Relaxed surfaces of RbSe30Sc21 (C2/m)

Miller indices refer to the conventional cell with roughly a = 6.7 Å, b = 19.3 Å, c = 21.0 Å, beta = 89.6°. A slab's termination, or an adsorbate's site, needn't be the most stable one. Unless it was free, the lattice is the bulk crystal's, which may come from another functional.

A (154) slab (4 Rb, 84 Sc and 120 Se atoms), relaxed in r2SCAN with the first 104 atoms held:
208
Lattice="19.2691 0 0 -3.6971 24.8901 0 0 0 25.4469" pbc="T T F"
Se 13.537 6.433 10.78
Se 17.4 6.441 10.793
Se 1.971 6.464 10.782
Se 5.759 6.462 10.822
Se 9.674 6.46 10.775
Sc 0.05 8.24 11.028
Sc 7.714 8.2 10.965
Sc 11.638 8.178 11.022
Sc 15.468 8.156 10.987
Sc 3.837 8.277 10.991
Se 13.506 10.246 10.975
Se 5.847 10.273 10.999
Se 9.702 10.292 11.048
Se 17.404 10.269 10.992
Se 1.929 10.246 11.054
Sc 0.093 12.14 11.114
Sc 7.771 12.157 11.103
Sc 11.64 12.171 11.126
Se -1.835 14.104 11.193
Se 2.016 14.071 11.217
Se 5.862 14.091 11.204
Se 9.719 14.094 11.209
Se 13.577 14.07 11.216
Rb 7.717 3.565 11.311
Sc 0.064 15.988 11.277
Sc 3.927 15.996 11.289
Sc 7.811 16.024 11.333
Sc 11.673 16.032 11.345
Sc 15.503 16.01 11.311
Se -1.839 17.949 11.406
Se 2.019 17.925 11.413
Se 5.876 17.929 11.418
Se 9.721 17.949 11.405
Se 13.573 17.915 11.429
Sc 0.098 19.849 11.496
Sc 3.967 19.863 11.519
Sc 11.644 19.88 11.508
Se 2.036 21.728 11.574
Se 5.89 21.747 11.623
Se -1.769 21.773 11.647
Se 9.809 21.774 11.568
Se 13.603 21.751 11.63
Sc 7.901 23.743 11.63
Sc 0.1 23.841 11.6
Sc 11.687 23.78 11.594
Sc 15.539 23.863 11.635
Sc 4.023 23.82 11.657
Se 1.898 0.697 11.842
Se 5.76 0.67 11.847
Se 9.676 0.668 11.799
Se 13.463 0.665 11.84
Se 17.304 0.688 11.828
Se -0.017 8.244 13.647
Se 3.898 8.242 13.6
Se 7.761 8.215 13.605
Se 11.624 8.224 13.618
Se 15.464 8.247 13.607
Sc 9.692 9.939 13.812
Sc 1.938 9.982 13.79
Sc 5.862 9.961 13.847
Sc 17.33 10.059 13.816
Se 7.73 12.029 13.8
Se 0.071 12.055 13.824
Se 11.628 12.051 13.817
Sc 13.543 10.022 13.853
Se 15.422 12.028 13.879
Se 3.926 12.074 13.873
Sc 1.995 13.939 13.928
Sc 13.586 13.922 13.939
Sc 5.864 13.953 13.95
Se 0.086 15.874 14.029
Se 3.943 15.877 14.034
Se 7.801 15.853 14.041
Se 11.658 15.887 14.018
Se 15.509 15.853 14.042
Rb 1.941 5.347 14.136
Sc -1.849 17.778 14.114
Sc 9.727 17.792 14.136
Sc 13.558 17.771 14.102
Sc 2.035 17.806 14.158
Sc 5.897 17.814 14.17
Se 0.1 19.711 14.243
Se 3.945 19.731 14.23
Se 11.654 19.732 14.231
Se 15.512 19.708 14.238
Se 7.797 19.698 14.254
Sc -1.809 21.646 14.344
Sc 13.591 21.631 14.321
Sc 5.868 21.662 14.333
Sc 9.608 0.672 14.419
Sc 17.29 0.734 14.425
Se 0.114 23.529 14.448
Se 15.529 23.51 14.399
Se 4.033 23.556 14.393
Sc 5.822 0.635 14.455
Sc 1.944 0.712 14.482
Sc 13.46 0.756 14.46
Se 7.827 23.533 14.455
Se 11.725 23.556 14.472
Se 3.9 2.45 14.624
Se 7.687 2.448 14.665
Se -0.015 2.452 14.672
Se 11.528 2.471 14.653
Se 15.391 2.479 14.667
Se 3.886 5.233 7.18
Se 15.416 5.216 7.244
Se 0.069 4.97 7.477
Se 11.571 4.962 7.55
Se 7.724 4.916 7.725
Se 15.464 12.418 7.933
Se 4.033 12.53 7.889
Sc 1.955 6.509 8.121
Sc 13.44 6.539 8.131
Sc 17.471 6.449 8.159
Sc 5.797 6.539 8.178
Sc 9.61 6.482 8.16
Se -0.051 8.6 8.156
Se 7.67 8.617 8.182
Se 11.665 8.636 8.166
Se 15.461 8.696 8.18
Se 3.878 8.671 8.26
Se 0.041 12.39 8.347
Se 11.699 12.43 8.34
Se 7.824 19.891 8.337
Se 15.667 20.002 8.324
Sc 5.742 10.342 8.407
Sc 13.49 10.397 8.418
Sc 17.463 10.404 8.433
Se 7.761 12.386 8.383
Se 7.81 16.148 8.449
Se 0.039 16.091 8.498
Se 11.594 16.109 8.517
Se 3.981 16.17 8.531
Se 15.533 16.155 8.524
Sc -1.877 14.221 8.635
Sc 2.082 14.192 8.636
Sc 5.823 14.216 8.608
Sc 9.717 14.21 8.631
Sc 13.623 14.283 8.658
Se 4.03 19.949 8.734
Se 11.646 19.92 8.732
Rb 13.856 2.585 8.808
Sc -1.868 18.094 8.838
Se 0.097 19.93 8.774
Sc 5.873 18.051 8.862
Sc 9.76 18.067 8.858
Se 0.132 23.621 8.926
Se 4.004 23.604 8.929
Se 7.859 23.623 8.942
Se 11.762 23.574 8.895
Sc 13.714 21.751 9.026
Sc -1.83 21.858 9.006
Sc 2.053 21.87 8.99
Sc 5.919 21.862 9.04
Sc 9.787 21.866 9.003
Se 15.519 23.617 8.979
Sc 0.043 11.94 16.407
Sc 7.791 11.944 16.441
Sc 15.443 11.936 16.444
Sc 11.517 12.051 16.421
Se 1.958 10.198 16.518
Se 5.83 10.182 16.521
Se 9.712 10.185 16.468
Se 17.372 10.18 16.504
Sc 3.909 11.932 16.457
Rb 15.072 6.327 16.639
Se 13.469 10.228 16.552
Sc 7.83 15.708 16.609
Sc 15.471 15.735 16.589
Sc 0.088 15.751 16.585
Se 1.931 13.853 16.713
Se 5.865 13.873 16.673
Se 13.585 13.882 16.715
Sc 11.608 19.519 16.788
Sc 0.139 19.586 16.839
Sc 3.88 19.61 16.81
Sc 7.839 19.581 16.812
Sc 15.514 19.592 16.816
Se 1.98 17.632 16.916
Se 9.697 17.647 16.923
Se 5.923 17.711 16.949
Se 13.636 17.693 16.93
Se -1.848 17.655 16.998
Sc 7.767 23.399 17.014
Sc 11.741 23.405 17.028
Sc 0.219 23.46 17.04
Se 9.563 13.8 17.123
Se -1.862 13.911 17.11
Se -1.8 21.416 17.064
Se 5.921 21.412 17.1
Se 13.532 21.372 17.107
Se 5.78 0.241 17.187
Se 13.466 0.216 17.267
Se 1.988 0.295 17.265
Se 9.709 0.312 17.291
Se 17.263 0.276 17.281
Sc 0.048 2.43 17.287
Sc 3.861 2.373 17.269
Sc 7.704 2.403 17.326
Sc 15.488 2.373 17.316
Sc 11.457 2.463 17.288
Se 9.766 21.384 17.514
Se 1.929 21.272 17.558
Se 1.935 3.996 17.722
Se 17.357 3.95 17.897
Se 9.589 3.942 17.97
Se 13.512 3.696 18.203
Se 5.772 3.679 18.267

A (11-1) slab (2 Rb, 42 Sc and 60 Se atoms), relaxed in r2SCAN with the first 42 atoms held:
104
Lattice="10.2071 0 0 2.2327 22.0181 0 0 0 27.2364" pbc="T T F"
Se 1.441 3.813 11.625
Sc 3.606 5.289 11.568
Se 5.885 7.057 11.688
Sc 8.049 8.671 11.701
Se 10.227 10.291 11.734
Sc 2.207 11.934 11.801
Se 4.393 13.576 11.868
Sc 6.571 15.196 11.9
Se 8.736 16.81 11.914
Sc 11.015 18.578 12.034
Se 2.972 20.054 11.976
Se 5.107 3.467 12.749
Sc 7.284 4.882 12.728
Se 9.489 6.709 12.857
Sc 1.483 8.291 12.873
Se 3.668 9.922 12.94
Sc 5.825 11.567 12.997
Se 8.045 13.185 13.061
Se 2.237 16.489 13.105
Sc 4.373 18.216 13.212
Se 6.582 19.662 13.258
Se 8.763 3.117 13.979
Sc 0.716 4.58 14.055
Se 2.937 6.338 14.065
Sc 5.107 7.935 14.103
Se 7.315 9.572 14.16
Sc 9.544 11.189 14.227
Se 1.478 12.796 14.27
Se 5.916 16.061 14.356
Se 10.246 19.27 14.449
Sc 8.024 17.88 14.476
Rb 0 0 14.815
Se 2.194 2.748 15.181
Sc 4.416 4.138 15.154
Se 6.524 5.957 15.274
Se 10.962 9.222 15.36
Sc 2.895 10.829 15.403
Se 5.125 12.446 15.47
Sc 7.333 14.083 15.527
Se 9.503 15.68 15.565
Sc 11.724 17.439 15.575
Se 3.677 18.901 15.651
Se 5.458 8.019 7.667
Se 1.049 5.333 7.785
Se 2.195 20.658 7.897
Se 9.368 11.448 7.993
Se 3.426 14.414 8.184
Se 8.248 17.899 8.24
Sc 3.165 6.585 8.275
Sc 7.453 9.617 8.324
Sc 1.496 12.664 8.459
Sc 10.314 19.458 8.651
Rb 1.824 1.675 8.871
Se 4.516 4.618 9.129
Sc 6.61 6.196 9.32
Se 8.823 7.767 9.282
Se 3.032 10.944 9.409
Se 7.252 14.28 9.437
Se 5.824 20.648 9.354
Sc 4.983 12.746 9.477
Se 11.674 17.417 9.536
Sc 9.31 16.023 9.583
Sc 3.676 19.378 9.572
Se 8.085 4.275 10.249
Sc 10.35 5.664 10.219
Se 2.263 7.429 10.516
Se 6.517 10.663 10.509
Sc 8.727 12.261 10.52
Se 10.872 13.919 10.602
Sc 2.924 15.507 10.693
Se 5.082 17.157 10.682
Sc 7.255 19.032 10.71
Se 9.525 20.428 10.838
Se 5.896 2.401 16.495
Se 4.359 8.816 16.543
Sc 8.226 3.696 16.574
Se 10.324 5.491 16.614
Sc 6.551 10.484 16.706
Se 8.737 12.09 16.723
Se 2.929 15.285 16.745
Sc 10.899 13.713 16.755
Se 7.308 18.47 16.965
Sc 5.082 17.1 17.124
Sc 1.6 3.342 17.645
Se 3.729 5.39 17.62
Sc 5.933 6.825 17.561
Sc 10.207 10.031 17.676
Se 9.637 2.023 17.807
Sc 4.511 13.268 17.817
Se 2.104 11.806 17.912
Sc 8.797 16.549 17.922
Se 7.922 8.624 17.974
Se 6.581 14.901 17.955
Se 10.829 18.243 17.982
Sc 9.459 6.743 18.619
Sc 5.1 3.481 18.66
Sc 3.38 9.793 18.736
Se 7.346 5.081 19.007
Sc 2.034 16.411 18.971
Se 5.521 11.254 19.161
Se 10.27 14.7 19.191
Se 1.251 8.337 19.328
Se 3.077 2.306 19.468
Se 4.295 17.283 19.555
